Relaxed crystal structures

Mg2PdTe2 (I-42d), relaxed in r2SCAN:
{"group": "I-42d", "cell": {"a": 6.178, "c": 12.356}, "sites": [["Pd", "4a", 0, 0, 0], ["Te", "8d", 0.272, 0.25, 0.125], ["Mg", "8d", 0.7377, 0.25, 0.125]]}

Mg2CdAs2 (P-3m1), relaxed in r2SCAN:
{"group": "P-3m1", "cell": {"a": 4.316, "c": 6.794}, "sites": [["Cd", "1a", 0, 0, 0], ["Mg", "2d", "1/3", "2/3", 0.6436], ["As", "2d", "1/3", "2/3", 0.2401]]}

Mg2CdAs2 (Ibca), relaxed in r2SCAN:
{"group": "Ibca", "cell": {"a": 12.469, "b": 12.457, "c": 12.484}, "sites": [["Cd", "16f", 0.3927, 0.1459, 0.3816], ["Mg", "16f", 0.3732, 0.3874, 0.1435], ["Mg", "16f", 0.1436, 0.38, 0.3807], ["As", "8b", 0.25, 0.25, 0.25], ["As", "8c", 0.9851, 0, 0.25], ["As", "8d", 0.25, 0.984, 0], ["As", "8e", 0, 0.25, 0.9682]]}

Mg2HgAs2 (Ibca), relaxed in r2SCAN:
{"group": "Ibca", "cell": {"a": 12.543, "b": 12.55, "c": 12.402}, "sites": [["Hg", "16f", 0.4011, 0.1458, 0.3802], ["Mg", "16f", 0.3661, 0.3892, 0.1409], ["Mg", "16f", 0.1427, 0.3803, 0.3787], ["As", "8b", 0.25, 0.25, 0.25], ["As", "8c", 0.9925, 0, 0.25], ["As", "8d", 0.25, 0.9906, 0], ["As", "8e", 0, 0.25, 0.9657]]}

Mg2HgAs2 (Ibca), relaxed in r2SCANh:
{"group": "Ibca", "cell": {"a": 12.538, "b": 12.538, "c": 12.393}, "sites": [["Hg", "16f", 0.4007, 0.1454, 0.38], ["Mg", "16f", 0.3665, 0.3891, 0.1413], ["Mg", "16f", 0.1431, 0.3799, 0.3795], ["As", "8b", 0.25, 0.25, 0.25], ["As", "8c", 0.9919, 0, 0.25], ["As", "8d", 0.25, 0.9897, 0], ["As", "8e", 0, 0.25, 0.9671]]}

Mg2CdAs2 (Pcca), no spin, relaxed in r2SCAN:
{"group": "Pcca", "cell": {"a": 12.51, "b": 12.446, "c": 12.484}, "sites": [["Cd", "8f", 0.1444, 0.8937, 0.1281], ["Cd", "8f", 0.1231, 0.147, 0.8961], ["Mg", "8f", 0.8945, 0.1281, 0.1346], ["Mg", "8f", 0.632, 0.3977, 0.6328], ["Mg", "8f", 0.6292, 0.6357, 0.3947], ["Mg", "8f", 0.3925, 0.6254, 0.6336], ["As", "4a", 0, 0, 0], ["As", "4b", 0, 0.5, 0], ["As", "8f", 0.7266, 0.7431, 0.0038], ["As", "4c", 0, 0.2723, 0.25], ["As", "4c", 0, 0.7579, 0.25], ["As", "4d", 0.25, 0, 0.2763], ["As", "4e", 0.25, 0.5, 0.2266]]}

Mg2CdAs2 (P42/nmc), no spin, relaxed in r2SCAN:
{"group": "P4_2/nmc", "origin": 1, "cell": {"a": 8.802, "c": 12.493}, "sites": [["Mg", "8g", 0, 0.2238, 0.1128], ["Cd", "8g", 0, 0.2852, 0.3737], ["Mg", "8g", 0, 0.2393, 0.629], ["As", "4c", 0, 0, 0.252], ["As", "4d", 0, 0.5, 0.2234], ["As", "8f", 0.2514, 0.2514, 0]]}

Mg2CdAs2 (P63mc), no spin, relaxed in r2SCAN:
{"group": "P6_3mc", "cell": {"a": 4.371, "c": 14.751}, "sites": [["As", "2a", 0, 0, 0], ["Cd", "2a", 0, 0, 0.2152], ["As", "2b", "1/3", "2/3", 0.2488], ["Mg", "2b", "1/3", "2/3", 0.0733], ["Mg", "2b", "1/3", "2/3", 0.4216]]}

Mg2CdAs2 (P63mc), relaxed in r2SCAN:
{"group": "P6_3mc", "cell": {"a": 4.37, "c": 14.752}, "sites": [["As", "2a", 0, 0, 0], ["Cd", "2a", 0, 0, 0.214], ["As", "2b", "1/3", "2/3", 0.2487], ["Mg", "2b", "1/3", "2/3", 0.0732], ["Mg", "2b", "1/3", "2/3", 0.4215]]}

Mg2CdAs2 (Pmma), relaxed in r2SCANh:
{"group": "Pmma", "cell": {"a": 8.771, "b": 4.288, "c": 6.451}, "sites": [["As", "2a", 0, 0, 0], ["Cd", "2e", 0.25, 0, 0.24], ["As", "2f", 0.25, 0.5, 0.4749], ["Mg", "4j", 0.9682, 0.5, 0.2473]]}

Mg2CdAs2 (P-4m2), no spin, relaxed in r2SCAN:
{"group": "P-4m2", "cell": {"a": 8.833, "c": 25.006}, "sites": [["Cd", "4j", 0, 0.2246, 0.0548], ["Cd", "4k", 0.5, 0.2193, 0.0622], ["Cd", "4k", 0.2588, 0.5, 0.0764], ["Cd", "4j", 0.2429, 0, 0.1857], ["Mg", "4j", 0, 0.2723, 0.1919], ["Mg", "4k", 0.5, 0.2669, 0.2014], ["Mg", "4j", 0, 0.2421, 0.3204], ["Mg", "4k", 0.2728, 0.5, 0.3074], ["Mg", "4j", 0.2757, 0, 0.3173], ["Mg", "4j", 0.229, 0, 0.4476], ["Mg", "4k", 0.2244, 0.5, 0.437], ["Mg", "4k", 0.5, 0.2569, 0.4345], ["As", "4h", 0.2562, 0.2562, 0], ["As", "8l", 0.2425, 0.2432, 0.2553], ["As", "4i", 0.2584, 0.2584, 0.5], ["As", "2e", 0, 0, 0.1267], ["As", "2e", 0, 0, 0.378], ["As", "2f", 0.5, 0.5, 0.1359], ["As", "2f", 0.5, 0.5, 0.3772], ["As", "2g", 0, 0.5, 0.126], ["As", "2g", 0, 0.5, 0.3679], ["As", "2g", 0.5, 0, 0.1346], ["As", "2g", 0.5, 0, 0.3864]]}

Mg2CdSb2 (Ibca), relaxed in r2SCANh:
{"group": "Ibca", "cell": {"a": 13.389, "b": 13.373, "c": 13.292}, "sites": [["Cd", "16f", 0.3881, 0.1387, 0.3783], ["Mg", "16f", 0.3726, 0.3847, 0.1388], ["Mg", "16f", 0.139, 0.3774, 0.3809], ["Sb", "8b", 0.25, 0.25, 0.25], ["Sb", "8c", 0.99, 0, 0.25], ["Sb", "8d", 0.25, 0.9884, 0], ["Sb", "8e", 0, 0.25, 0.9805]]}

Mg2CdSb2 (Ibca), relaxed in r2SCAN:
{"group": "Ibca", "cell": {"a": 13.395, "b": 13.379, "c": 13.313}, "sites": [["Cd", "16f", 0.3883, 0.1386, 0.3783], ["Mg", "16f", 0.3722, 0.3844, 0.1383], ["Mg", "16f", 0.1385, 0.3775, 0.3803], ["Sb", "8b", 0.25, 0.25, 0.25], ["Sb", "8c", 0.9908, 0, 0.25], ["Sb", "8d", 0.25, 0.9891, 0], ["Sb", "8e", 0, 0.25, 0.9801]]}
